Relaxed structures: NaAlTe2

In NaAlTe2, every Te atom was replaced by S or Se. Each began in the structure of NaAlTe2, and the atoms and the lattice relaxed within its symmetry.

NaAlTe2 (P-3m1), relaxed in PBEsol (GPAW):
{"group": "P-3m1", "cell": {"a": 4.051, "c": 7.457}, "sites": [["Al", "1b", 0, 0, 0.5], ["Na", "1a", 0, 0, 0], ["Te", "2d", "1/3", "2/3", 0.2932]]}

NaAlTe2 (P-3m1), relaxed in LDA (VASP):
{"group": "P-3m1", "cell": {"a": 4.025, "c": 7.335}, "sites": [["Al", "1b", 0, 0, 0.5], ["Na", "1a", 0, 0, 0], ["Te", "2d", "1/3", "2/3", 0.2901]]}

NaAlTe2 (P-3m1), relaxed in HSE06 (VASP):
{"group": "P-3m1", "cell": {"a": 4.068, "c": 7.492}, "sites": [["Al", "1b", 0, 0, 0.5], ["Na", "1a", 0, 0, 0], ["Te", "2d", "1/3", "2/3", 0.295]]}

NaAlTe2 (P-3m1), relaxed in PBEsol+D3(BJ) (SIESTA):
{"group": "P-3m1", "cell": {"a": 4.016, "c": 7.284}, "sites": [["Al", "1b", 0, 0, 0.5], ["Na", "1a", 0, 0, 0], ["Te", "2d", "1/3", "2/3", 0.2876]]}

NaAlS2 (P-3m1), relaxed in PBEsol (GPAW):
{"group": "P-3m1", "cell": {"a": 3.53, "c": 6.612}, "sites": [["Al", "1b", 0, 0, 0.5], ["Na", "1a", 0, 0, 0], ["S", "2d", "1/3", "2/3", 0.2989]]}

NaAlS2 (P-3m1), relaxed in LDA (VASP):
{"group": "P-3m1", "cell": {"a": 3.499, "c": 6.509}, "sites": [["Al", "1b", 0, 0, 0.5], ["Na", "1a", 0, 0, 0], ["S", "2d", "1/3", "2/3", 0.2967]]}

NaAlS2 (P-3m1), relaxed in r2SCAN (GPAW):
{"group": "P-3m1", "cell": {"a": 3.547, "c": 6.614}, "sites": [["Al", "1b", 0, 0, 0.5], ["Na", "1a", 0, 0, 0], ["S", "2d", "1/3", "2/3", 0.299]]}

NaAlS2 (P-3m1), relaxed in HSE06 (VASP):
{"group": "P-3m1", "cell": {"a": 3.533, "c": 6.62}, "sites": [["Al", "1b", 0, 0, 0.5], ["Na", "1a", 0, 0, 0], ["S", "2d", "1/3", "2/3", 0.3005]]}

NaAlS2 (P-3m1), relaxed in PBEsol+D3(BJ) (SIESTA):
{"group": "P-3m1", "cell": {"a": 3.502, "c": 6.515}, "sites": [["Al", "1b", 0, 0, 0.5], ["Na", "1a", 0, 0, 0], ["S", "2d", "1/3", "2/3", 0.2952]]}

NaAlSe2 (P-3m1), relaxed in PBEsol (GPAW):
{"group": "P-3m1", "cell": {"a": 3.727, "c": 6.922}, "sites": [["Al", "1b", 0, 0, 0.5], ["Na", "1a", 0, 0, 0], ["Se", "2d", "1/3", "2/3", 0.296]]}

NaAlSe2 (P-3m1), relaxed in LDA (VASP):
{"group": "P-3m1", "cell": {"a": 3.695, "c": 6.81}, "sites": [["Al", "1b", 0, 0, 0.5], ["Na", "1a", 0, 0, 0], ["Se", "2d", "1/3", "2/3", 0.2934]]}

NaAlSe2 (P-3m1), relaxed in r2SCAN (GPAW):
{"group": "P-3m1", "cell": {"a": 3.747, "c": 6.917}, "sites": [["Al", "1b", 0, 0, 0.5], ["Na", "1a", 0, 0, 0], ["Se", "2d", "1/3", "2/3", 0.2958]]}

NaAlSe2 (P-3m1), relaxed in HSE06 (VASP):
{"group": "P-3m1", "cell": {"a": 3.73, "c": 6.934}, "sites": [["Al", "1b", 0, 0, 0.5], ["Na", "1a", 0, 0, 0], ["Se", "2d", "1/3", "2/3", 0.2976]]}

NaAlSe2 (P-3m1), relaxed in PBEsol+D3(BJ) (SIESTA):
{"group": "P-3m1", "cell": {"a": 3.7, "c": 6.808}, "sites": [["Al", "1b", 0, 0, 0.5], ["Na", "1a", 0, 0, 0], ["Se", "2d", "1/3", "2/3", 0.2916]]}
